Relaxed structures from a DFT study of a proton bound to O at the 180° domain wall on (010) in polar orthorhombic (Pca21) ZrO2

They can include metastable forms and reference structures, such as a clean host or a free molecule. Learned potentials proposed many of the starting structures, and made any amorphous part.

The defect with the wall at one place (HO176Zr88, charge +1), relaxed in r2SCAN+rVV10:
265
Lattice="5.0826 5.2714 0 -5.0826 5.2714 0 0.0003 -0.0006 55.8337" pbc="T T T"
O -1.253 1.549 0.064
O -3.795 6.331 0.066
O 1.287 6.331 0.066
O -1.253 6.82 0.064
Zr 0.042 2.638 1.277
Zr -2.495 5.246 1.277
Zr 2.587 5.246 1.277
Zr 0.042 7.909 1.277
O 1.322 1.624 2.529
O -1.251 3.664 2.535
O -3.793 4.226 2.535
O 1.29 4.226 2.535
O -1.218 6.266 2.527
O 3.865 6.266 2.526
O 1.323 6.896 2.528
O -1.251 8.936 2.534
Zr -2.531 2.654 3.826
Zr 2.552 2.654 3.826
Zr 0.014 5.243 3.826
Zr 0.014 10.515 3.826
O -1.223 1.556 5.001
O -3.765 6.345 5.003
O 1.318 6.346 5.003
O -1.223 6.827 5.001
O 1.384 3.749 5.148
O -1.157 4.152 5.15
O 3.925 4.152 5.149
O 1.384 9.021 5.148
Zr 0.095 2.523 6.298
Zr -2.444 5.38 6.298
Zr 2.638 5.38 6.298
Zr 0.095 7.795 6.298
O -0.71 0.748 7.324
O -0.71 6.02 7.324
O -3.251 7.158 7.323
O 1.832 7.158 7.323
O -0.767 3.4 7.912
O -3.308 4.507 7.913
O 1.774 4.507 7.912
O -0.767 8.671 7.912
Zr -2.511 2.781 8.976
Zr 2.572 2.781 8.976
Zr 0.031 5.125 8.977
Zr 0.031 10.397 8.977
O -1.222 1.435 9.983
O -3.764 6.472 9.984
O 1.319 6.472 9.984
O -1.222 6.707 9.983
O 1.318 3.843 10.336
O -1.224 4.064 10.336
O 3.859 4.064 10.336
O 1.318 9.114 10.336
Zr 0.04 2.482 11.346
Zr -2.502 5.427 11.345
Zr 2.581 5.427 11.345
Zr 0.039 7.753 11.346
O -0.685 0.711 12.353
O 1.857 1.927 12.353
O -0.685 5.982 12.353
O 1.857 7.198 12.353
O -0.683 3.345 13.038
O -3.225 4.564 13.038
O 1.858 4.564 13.038
O -0.683 8.616 13.039
Zr -2.503 2.793 14.039
Zr 2.58 2.792 14.039
Zr 0.038 5.118 14.04
Zr 0.038 10.389 14.04
O -1.229 1.43 15.055
O -3.77 6.481 15.055
O 1.312 6.481 15.055
O -1.229 6.701 15.056
O 1.318 3.837 15.408
O -1.224 4.074 15.407
O 3.859 4.074 15.408
O 1.318 9.108 15.408
Zr 0.026 2.493 16.409
Zr -2.515 5.419 16.409
Zr 2.567 5.419 16.408
Zr 0.026 7.764 16.409
O 1.765 1.871 17.48
O -0.777 6.041 17.48
O 4.306 6.041 17.48
O 1.765 7.142 17.48
O -0.717 3.387 18.067
O -3.259 4.525 18.066
O 1.824 4.525 18.066
O -0.717 8.658 18.067
Zr -2.453 2.751 19.086
Zr 2.629 2.751 19.086
Zr 0.09 5.165 19.086
Zr 0.09 10.436 19.086
O -1.172 1.524 20.245
O -3.713 6.393 20.243
O 1.369 6.393 20.243
O -1.172 6.796 20.246
O 1.313 3.717 20.39
O -1.229 4.201 20.388
O 3.854 4.201 20.388
O 1.313 8.988 20.39
Zr 0 2.62 21.558
Zr -2.537 5.301 21.558
Zr 2.545 5.301 21.558
Zr 0 7.892 21.558
O 1.267 1.608 22.86
O -1.227 3.649 22.863
O -3.767 4.279 22.866
O 1.315 4.279 22.866
O -1.275 6.32 22.86
O 3.808 6.32 22.859
O 1.267 6.879 22.859
O -1.227 8.921 22.864
Zr -2.519 2.639 24.106
Zr -5.056 5.295 24.106
Zr 0.027 5.295 24.106
Zr -2.518 7.91 24.107
O 1.264 3.723 25.326
O -1.278 4.215 25.324
O 3.804 4.215 25.324
O 1.264 8.994 25.327
O -1.398 1.544 25.482
O -3.939 6.396 25.48
O 1.144 6.395 25.48
O -1.398 6.815 25.483
Zr -0.085 2.763 26.584
Zr -2.624 5.178 26.585
Zr 2.458 5.178 26.585
Zr -0.084 8.035 26.586
O -1.82 3.402 27.645
O 3.262 3.402 27.646
O -4.362 4.542 27.645
O 0.721 4.542 27.645
O 0.738 1.901 28.245
O -1.805 6.042 28.246
O 3.279 6.043 28.244
O 0.738 7.173 28.245
Zr -0.045 0.168 29.265
Zr -0.046 5.434 29.266
Zr -2.589 7.781 29.265
Zr 2.496 7.782 29.266
O 1.216 3.858 30.306
O -1.325 4.086 30.307
O 3.758 4.087 30.306
O 1.216 9.137 30.305
O -1.348 1.449 30.662
O -3.891 6.5 30.669
O 1.192 6.504 30.664
O -1.35 6.721 30.664
Zr -0.063 2.811 31.642
Zr -2.603 5.137 31.637
Zr 2.477 5.138 31.633
Zr -0.066 8.091 31.624
O -1.898 3.359 32.664
O 3.193 3.366 32.673
O 0.639 4.594 32.655
O 0.65 9.858 32.675
O 0.63 1.962 33.39
O -1.913 5.994 33.373
O 3.171 5.988 33.365
O 0.625 7.237 33.368
Zr -0.074 0.179 34.344
Zr -0.064 5.474 34.325
Zr -2.6 7.767 34.338
Zr 2.447 7.765 34.323
O 1.203 3.907 35.317
O -1.343 4.071 35.333
O 3.74 4.074 35.382
O 1.2 9.163 35.372
O -1.374 1.44 35.72
O 1.179 6.517 35.749
O -1.356 6.71 35.746
O 1.175 1.267 35.785
Zr -0.105 2.858 36.566
Zr -2.605 5.13 36.72
Zr 2.463 5.132 36.727
Zr -0.073 8.091 36.714
O -1.9 3.345 37.715
O -4.436 4.632 37.748
O 0.609 4.558 37.713
O 3.187 3.354 37.757
O -1.925 5.993 38.444
O 3.169 5.961 38.444
O 0.614 7.228 38.442
O 0.554 2.021 38.466
H 0.244 2.749 39.032
Zr -0.046 5.443 39.434
Zr 2.476 7.737 39.425
Zr -0.076 0.085 39.483
Zr -2.483 7.741 39.487
O 1.197 3.802 40.374
O -1.327 4.038 40.395
O 1.203 9.092 40.44
O 3.753 4.029 40.452
O -1.305 1.407 40.786
O -3.842 6.463 40.756
O 1.235 6.462 40.796
O -1.286 6.666 40.826
Zr -0.047 2.768 41.834
Zr -2.578 5.089 41.811
Zr 2.487 5.103 41.84
Zr -0.02 8.042 41.857
O -1.873 3.312 42.785
O 0.666 4.552 42.778
O -1.873 8.585 42.795
O 0.675 9.827 42.797
O 0.696 1.903 43.488
O -1.846 5.954 43.489
O 3.239 5.961 43.487
O 0.707 7.169 43.504
Zr -0.014 0.135 44.533
Zr -0.021 5.404 44.532
Zr -2.557 7.721 44.525
Zr 2.529 7.728 44.535
O 1.234 3.831 45.478
O -1.307 4.029 45.484
O 3.777 4.031 45.482
O 1.236 9.101 45.484
O -1.282 1.39 45.864
O -3.825 6.471 45.865
O 1.258 6.471 45.867
O -1.282 6.659 45.863
Zr -0.015 2.775 46.888
Zr -2.559 5.088 46.89
Zr 2.525 5.087 46.887
Zr -0.017 8.045 46.887
O -1.851 3.313 47.856
O 0.69 4.55 47.855
O -1.852 8.583 47.855
O 0.69 9.821 47.856
O 0.704 1.906 48.555
O -1.838 5.958 48.556
O 3.245 5.958 48.554
O 0.703 7.178 48.556
Zr -0.014 0.135 49.585
Zr -0.013 5.406 49.585
Zr -2.555 7.732 49.585
Zr 2.528 7.731 49.585
O 1.241 3.824 50.562
O -1.301 4.044 50.562
O 3.782 4.044 50.562
O 1.241 9.095 50.562
O -1.281 1.412 50.919
O -3.822 6.457 50.919
O 1.26 6.456 50.919
O -1.28 6.683 50.919
Zr -0.003 2.763 51.953
Zr -2.543 5.107 51.954
Zr 2.539 5.107 51.954
Zr -0.003 8.034 51.953
O -1.759 3.373 52.983
O -4.301 4.499 52.983
O 0.782 4.499 52.983
O -1.759 8.644 52.983
O 0.755 1.87 53.58
O -1.787 6.003 53.58
O 3.296 6.003 53.58
O 0.755 7.141 53.58
Zr -0.051 0.094 54.634
Zr -0.052 5.365 54.634
Zr -2.595 7.782 54.634
Zr 2.488 7.782 54.634
O 1.179 3.731 55.747
O -1.362 4.147 55.749
O 3.72 4.147 55.749
O 1.179 9.003 55.747

The defect with the wall at one place (HO176Zr88, charge +1), relaxed in r2SCAN+rVV10:
265
Lattice="5.0826 5.2714 0 -5.0826 5.2714 0 0.0003 -0.0006 55.8337" pbc="T T T"
O -1.375 1.545 0.075
O -3.916 6.339 0.073
O 1.167 6.339 0.072
O -1.375 6.817 0.075
Zr -0.065 2.65 1.235
Zr -2.611 5.23 1.235
Zr 2.472 5.229 1.235
Zr -0.065 7.922 1.235
O -1.339 3.655 2.539
O -3.88 4.218 2.539
O 1.203 4.218 2.54
O -1.339 8.926 2.539
O 1.14 1.616 2.554
O -1.403 6.256 2.556
O 3.681 6.256 2.556
O 1.14 6.888 2.554
Zr 2.443 2.623 3.785
Zr -0.102 5.243 3.784
Zr 4.981 5.243 3.784
Zr 2.443 7.895 3.785
O -1.343 1.542 5.012
O -3.884 6.319 5.01
O 1.199 6.319 5.01
O -1.343 6.814 5.013
O 1.326 3.718 5.166
O -1.215 4.142 5.163
O 3.867 4.143 5.163
O 1.326 8.99 5.165
Zr 0.006 2.504 6.265
Zr -2.537 5.356 6.265
Zr 2.545 5.355 6.265
Zr 0.006 7.775 6.266
O 1.734 1.857 7.333
O -0.806 5.997 7.333
O 4.277 5.998 7.331
O 1.736 7.129 7.331
O -0.82 3.363 7.927
O -3.362 4.49 7.925
O 1.72 4.491 7.927
O -0.822 8.636 7.926
Zr -2.576 2.752 8.945
Zr 2.504 2.754 8.945
Zr -0.035 5.101 8.946
Zr -0.034 10.374 8.943
O -1.302 1.405 9.996
O -3.842 6.448 9.994
O 1.24 6.447 9.992
O -1.302 6.679 9.995
O -1.274 4.042 10.346
O 3.81 4.041 10.345
O 1.268 9.084 10.345
O 1.27 3.813 10.352
Zr -0.023 2.453 11.323
Zr -2.566 5.397 11.315
Zr 2.523 5.396 11.316
Zr -0.027 7.732 11.314
O 1.794 1.896 12.367
O -0.75 5.965 12.368
O 4.336 5.958 12.366
O 1.783 7.161 12.352
O -0.722 3.319 13.045
O -3.27 4.547 13.043
O 1.823 4.544 13.063
O -0.721 8.588 13.055
Zr -2.563 2.767 13.989
Zr 2.546 2.764 14.011
Zr 0.012 5.105 14.006
Zr -0.005 10.362 14.036
O -1.295 1.397 15.024
O -3.822 6.459 15.095
O 1.266 6.459 15.056
O -1.276 6.681 15.065
O -1.25 4.031 15.394
O 1.3 9.09 15.407
O 1.306 3.799 15.474
O 3.83 4.041 15.452
Zr -0.098 2.47 16.361
Zr -2.504 5.356 16.365
Zr 2.549 5.443 16.414
Zr 0.026 7.738 16.423
H 2.258 2.748 16.815
O -0.657 0.723 17.406
O 1.948 2.021 17.384
O -0.668 5.962 17.407
O 1.887 7.228 17.408
O -0.685 3.355 18.092
O -3.228 4.632 18.101
O 1.892 4.558 18.137
O -0.68 8.618 18.134
Zr -2.508 2.822 19.134
Zr 0.039 5.133 19.121
Zr 0.025 10.402 19.127
Zr 2.607 2.86 19.282
O -1.224 1.439 20.102
O -3.755 6.542 20.063
O 1.324 6.52 20.099
O -1.206 6.712 20.128
O 1.301 3.911 20.534
O -1.236 4.074 20.469
O 3.847 4.072 20.517
O 1.304 9.167 20.479
Zr 0.022 2.496 21.509
Zr -2.503 5.455 21.503
Zr 2.57 5.479 21.522
Zr 0.058 7.765 21.523
O -0.655 0.72 22.47
O 1.884 1.97 22.452
O -0.657 5.985 22.477
O 1.889 7.245 22.474
O -0.681 3.365 23.181
O -3.221 4.594 23.179
O 1.874 4.601 23.199
O -0.672 8.63 23.191
Zr -2.517 2.828 24.224
Zr 2.563 2.82 24.206
Zr 0.024 5.136 24.215
Zr 0.02 10.406 24.212
O -1.233 1.439 25.166
O -3.774 6.517 25.161
O 1.308 6.521 25.166
O -1.235 6.71 25.168
O 1.288 3.881 25.553
O -1.253 4.071 25.552
O 3.829 4.07 25.552
O 1.288 9.16 25.554
Zr 0.02 2.497 26.569
Zr -2.524 5.459 26.569
Zr 2.559 5.455 26.568
Zr 0.017 7.769 26.568
O -0.687 0.72 27.538
O 1.853 1.959 27.539
O -0.688 5.993 27.539
O 1.854 7.231 27.538
O -0.7 3.363 28.241
O -3.241 4.589 28.242
O 1.841 4.589 28.241
O -0.701 8.634 28.242
Zr -2.53 2.813 29.265
Zr 2.553 2.814 29.267
Zr 0.011 5.137 29.265
Zr 0.012 10.408 29.265
O -1.247 1.448 30.246
O -3.788 6.501 30.246
O 1.295 6.501 30.246
O -1.247 6.72 30.246
O 1.278 3.861 30.604
O -1.263 4.088 30.603
O 3.82 4.088 30.604
O 1.278 9.132 30.604
Zr -0.004 2.51 31.633
Zr -2.545 5.437 31.634
Zr 2.538 5.437 31.634
Zr -0.003 7.782 31.633
O 1.751 1.9 32.667
O -0.79 6.047 32.667
O 4.293 6.047 32.666
O 1.751 7.171 32.667
O -0.762 3.403 33.263
O -3.302 4.543 33.264
O 1.78 4.543 33.264
O -0.762 8.674 33.264
Zr -2.497 2.764 34.313
Zr 2.585 2.763 34.313
Zr 0.042 5.179 34.313
Zr 0.042 10.45 34.313
O -1.192 1.541 35.43
O -3.734 6.399 35.433
O 1.349 6.399 35.433
O -1.192 6.812 35.431
O 1.245 3.725 35.582
O -1.296 4.214 35.584
O 3.787 4.214 35.584
O 1.245 8.997 35.582
Zr -0.056 2.635 36.79
Zr -2.601 5.298 36.79
Zr 2.481 5.298 36.79
Zr -0.055 7.907 36.79
O -1.333 3.649 38.048
O -3.876 4.277 38.045
O 1.207 4.277 38.045
O -1.333 8.921 38.048
O 1.232 1.607 38.052
O -1.309 6.319 38.052
O 3.774 6.319 38.051
O 1.232 6.878 38.052
Zr 2.511 2.62 39.338
Zr -0.035 5.298 39.338
Zr 5.048 5.298 39.338
Zr 2.511 7.892 39.338
O 1.202 3.715 40.518
O -1.339 4.198 40.521
O 3.744 4.198 40.521
O 1.202 8.986 40.518
O -1.411 1.523 40.666
O -3.953 6.39 40.668
O 1.13 6.39 40.668
O -1.411 6.794 40.666
Zr -0.121 2.748 41.811
Zr -2.664 5.162 41.811
Zr 2.418 5.162 41.811
Zr -0.121 8.019 41.811
O -1.859 3.382 42.84
O 3.223 3.382 42.84
O 0.682 4.523 42.841
O 0.682 9.794 42.841
O 0.732 1.872 43.431
O -1.809 6.033 43.431
O 3.274 6.032 43.432
O 0.732 7.143 43.432
Zr -0.063 0.144 44.49
Zr -0.063 5.415 44.49
Zr -2.604 7.76 44.489
Zr 2.478 7.76 44.489
O 1.19 3.834 45.501
O -1.351 4.067 45.501
O 3.732 4.067 45.501
O 1.19 9.106 45.501
O -1.353 1.426 45.854
O -3.894 6.476 45.854
O 1.188 6.476 45.854
O -1.353 6.697 45.854
Zr -0.075 2.787 46.859
Zr -2.617 5.113 46.858
Zr 2.466 5.112 46.858
Zr -0.075 8.059 46.859
O -1.894 3.341 47.87
O 3.188 3.341 47.87
O 0.648 4.557 47.87
O 0.648 9.829 47.87
O 0.641 1.923 48.556
O -1.9 5.974 48.556
O 3.183 5.974 48.556
O 0.641 7.194 48.556
Zr -0.082 0.149 49.553
Zr -0.082 5.421 49.553
Zr -2.623 7.746 49.552
Zr 2.46 7.746 49.552
O 1.186 3.837 50.572
O -1.355 4.057 50.572
O 3.727 4.057 50.572
O 1.186 9.109 50.572
O -1.365 1.429 50.925
O -3.906 6.465 50.925
O 1.177 6.465 50.925
O -1.365 6.7 50.925
Zr -0.073 2.775 51.922
Zr -2.615 5.117 51.921
Zr 2.468 5.117 51.921
Zr -0.073 8.046 51.922
O -1.815 3.395 52.997
O 3.268 3.395 52.997
O 0.727 4.497 52.997
O 0.727 9.768 52.997
O 0.659 1.88 53.585
O -1.882 6.011 53.585
O 3.201 6.011 53.585
O 0.659 7.151 53.585
Zr 2.398 2.514 54.599
Zr -0.146 5.373 54.599
Zr 4.937 5.373 54.599
Zr 2.398 7.785 54.599
O 1.118 3.743 55.762
O -1.424 4.141 55.76
O 3.659 4.141 55.76
O 1.118 9.014 55.761

The defect with the wall at one place (HO176Zr88, charge +1), relaxed in r2SCAN+rVV10:
265
Lattice="5.0826 5.2714 0 -5.0826 5.2714 0 0.0003 -0.0006 55.8337" pbc="T T T"
O -1.27 1.554 0.059
O -3.813 6.345 0.062
O 1.27 6.345 0.062
O -1.27 6.826 0.059
Zr 0.028 2.657 1.244
Zr -2.508 5.248 1.244
Zr 2.574 5.248 1.244
Zr 0.028 7.928 1.244
O 1.267 1.635 2.535
O -1.254 3.676 2.528
O -3.796 4.238 2.527
O 1.287 4.238 2.527
O -1.274 6.279 2.532
O 3.809 6.279 2.532
O 1.267 6.907 2.535
O -1.254 8.947 2.528
Zr -2.549 2.659 3.793
Zr 2.534 2.659 3.793
Zr -0.002 5.263 3.793
Zr -0.002 10.535 3.793
O -1.249 1.572 4.997
O -3.791 6.356 5
O 1.292 6.356 5
O -1.249 6.844 4.997
O 1.391 3.757 5.144
O -1.149 4.172 5.147
O 3.933 4.172 5.147
O 1.391 9.029 5.144
Zr 0.084 2.54 6.269
Zr -2.455 5.392 6.269
Zr 2.628 5.392 6.269
Zr 0.084 7.812 6.269
O -0.727 0.766 7.319
O 1.815 1.899 7.318
O -0.727 6.038 7.319
O 1.815 7.171 7.318
O -0.763 3.41 7.908
O -3.305 4.527 7.908
O 1.778 4.527 7.908
O -0.763 8.682 7.908
Zr -2.513 2.796 8.947
Zr 2.569 2.796 8.947
Zr 0.029 5.142 8.949
Zr 0.029 10.413 8.949
O -1.233 1.451 9.979
O -3.775 6.49 9.979
O 1.308 6.49 9.979
O -1.233 6.722 9.979
O 1.323 3.857 10.33
O -1.219 4.084 10.33
O 3.864 4.084 10.331
O 1.323 9.129 10.33
Zr 0.036 2.5 11.319
Zr -2.505 5.443 11.318
Zr 2.578 5.442 11.318
Zr 0.036 7.772 11.319
O -0.694 0.733 12.349
O 1.847 1.939 12.35
O -0.695 6.005 12.35
O 1.848 7.211 12.349
O -0.679 3.361 13.031
O -3.221 4.585 13.032
O 1.862 4.585 13.032
O -0.678 8.632 13.032
Zr -2.5 2.812 14.011
Zr 2.584 2.811 14.012
Zr 0.043 5.136 14.012
Zr 0.043 10.407 14.012
O -1.233 1.449 15.049
O -3.774 6.5 15.053
O 1.307 6.501 15.05
O -1.234 6.721 15.053
O 1.33 3.852 15.402
O -1.212 4.097 15.4
O 3.871 4.097 15.402
O 1.33 9.125 15.404
Zr 0.027 2.512 16.381
Zr -2.512 5.437 16.383
Zr 2.571 5.439 16.381
Zr 0.029 7.785 16.384
O 1.747 1.876 17.488
O -0.789 6.074 17.482
O 4.297 6.069 17.48
O 1.757 7.155 17.479
O -0.707 3.412 18.052
O -3.244 4.548 18.064
O 1.839 4.544 18.055
O -0.701 8.683 18.062
Zr -2.439 2.773 19.059
Zr 2.644 2.77 19.054
Zr -4.975 5.19 19.06
Zr 0.104 5.18 19.055
O -1.172 1.545 20.232
O 1.364 6.418 20.235
O -1.178 6.813 20.24
O -3.72 6.41 20.268
O 1.34 3.732 20.373
O -1.2 4.22 20.381
O 3.885 4.217 20.388
O 1.344 9.007 20.395
Zr 0.026 2.631 21.537
Zr -2.512 5.316 21.54
Zr 2.567 5.335 21.515
Zr 0.006 7.91 21.518
O 1.364 4.312 22.842
O 3.822 6.34 22.831
O 1.266 6.904 22.847
O 1.264 1.643 22.901
O -1.186 3.675 22.854
O -3.713 4.318 22.891
O -1.267 6.352 22.852
O -1.157 8.95 22.887
Zr 0.03 0.053 24.107
Zr -2.529 2.684 24.055
Zr 0.069 5.326 24.068
Zr -2.47 7.941 24.085
O 1.278 3.751 25.282
O -1.252 4.232 25.302
O 1.28 9.016 25.336
O -1.408 1.562 25.419
O 3.818 4.241 25.352
O 1.141 6.409 25.485
O -1.4 6.833 25.487
O -3.964 6.419 25.563
Zr -0.115 2.795 26.445
Zr -2.595 5.173 26.592
Zr 2.449 5.182 26.61
Zr -0.076 8.049 26.588
O -1.814 3.374 27.621
O 0.691 4.532 27.623
O 3.269 3.392 27.672
O -4.34 4.601 27.666
O 3.295 6.015 28.25
O 0.737 7.178 28.247
O 0.653 2.001 28.311
O -1.82 6.044 28.264
H 0.324 2.74 28.854
Zr -0.033 0.078 29.344
Zr -0.006 5.43 29.295
Zr 2.524 7.756 29.286
Zr -2.438 7.762 29.36
O 1.229 3.789 30.261
O 3.785 4.049 30.338
O -1.296 4.061 30.281
O 1.237 9.074 30.324
O -1.272 1.422 30.645
O -3.803 6.45 30.62
O 1.271 6.45 30.648
O -1.247 6.681 30.686
Zr -0.015 2.765 31.704
Zr -2.545 5.095 31.686
Zr 2.518 5.111 31.715
Zr 0.015 8.04 31.731
O -1.831 3.316 32.666
O 0.706 4.55 32.658
O -4.365 4.552 32.679
O -1.831 8.591 32.676
O 0.74 1.9 33.358
O -1.8 5.961 33.359
O 3.285 5.967 33.359
O 0.755 7.163 33.371
Zr 0.023 0.136 34.405
Zr 0.017 5.405 34.404
Zr -2.52 7.723 34.397
Zr 2.568 7.73 34.407
O 1.271 3.832 35.353
O -1.269 4.031 35.359
O 3.814 4.032 35.358
O 1.273 9.102 35.359
O -1.248 1.391 35.741
O -3.79 6.474 35.741
O 1.293 6.473 35.743
O -1.247 6.659 35.739
Zr 0.019 2.778 36.759
Zr -2.526 5.087 36.761
Zr 2.558 5.086 36.758
Zr 0.016 8.048 36.758
O -1.827 3.308 37.724
O -4.37 4.557 37.724
O 0.713 4.557 37.723
O -1.829 8.578 37.723
O 0.729 1.912 38.437
O -1.813 5.954 38.438
O 3.27 5.953 38.437
O 0.728 7.184 38.438
Zr 0.024 0.142 39.458
Zr 0.025 5.413 39.458
Zr -2.517 7.726 39.458
Zr 2.565 7.726 39.458
O 1.28 3.839 40.417
O -1.262 4.03 40.417
O 3.821 4.03 40.417
O 1.28 9.111 40.417
O -1.247 1.391 40.805
O -3.789 6.479 40.806
O 1.294 6.479 40.806
O -1.247 6.662 40.806
Zr 0.02 2.782 41.81
Zr -2.52 5.089 41.811
Zr 2.562 5.089 41.811
Zr 0.021 8.053 41.81
O -1.825 3.312 42.784
O -4.367 4.561 42.784
O 0.715 4.561 42.784
O -1.825 8.583 42.784
O 0.724 1.919 43.499
O -1.818 5.955 43.499
O 3.265 5.955 43.499
O 0.724 7.191 43.499
Zr 0.022 0.146 44.509
Zr 0.022 5.417 44.509
Zr -2.52 7.73 44.51
Zr 2.563 7.73 44.51
O 1.28 3.843 45.479
O -1.262 4.034 45.479
O 3.821 4.034 45.479
O 1.28 9.115 45.479
O -1.253 1.397 45.865
O -3.794 6.481 45.865
O 1.288 6.481 45.865
O -1.253 6.668 45.865
Zr 0.019 2.784 46.862
Zr -2.522 5.095 46.863
Zr 2.56 5.095 46.863
Zr 0.019 8.055 46.862
O -1.817 3.323 47.852
O -4.359 4.558 47.852
O 0.724 4.558 47.852
O -1.817 8.594 47.852
O 0.721 1.92 48.554
O -1.82 5.962 48.554
O 3.262 5.962 48.554
O 0.721 7.192 48.554
Zr 0.008 0.145 49.559
Zr 0.008 5.416 49.559
Zr -2.534 7.739 49.56
Zr 2.549 7.739 49.56
O 1.269 3.835 50.558
O -1.272 4.051 50.559
O 3.81 4.051 50.559
O 1.269 9.106 50.558
O -1.269 1.421 50.916
O -3.811 6.465 50.916
O 1.272 6.465 50.916
O -1.269 6.692 50.916
Zr 0.015 2.773 51.926
Zr -2.526 5.114 51.927
Zr 2.557 5.114 51.927
Zr 0.015 8.045 51.926
O -1.736 3.386 52.981
O -4.278 4.502 52.981
O 0.805 4.502 52.981
O -1.736 8.658 52.981
O 0.753 1.88 53.575
O -1.789 6.009 53.576
O 3.293 6.009 53.576
O 0.753 7.152 53.575
Zr -0.051 0.104 54.605
Zr -0.051 5.375 54.605
Zr -2.595 7.79 54.605
Zr 2.488 7.79 54.605
O 1.196 3.746 55.746
O -1.345 4.151 55.748
O 3.738 4.151 55.748
O 1.196 9.018 55.746
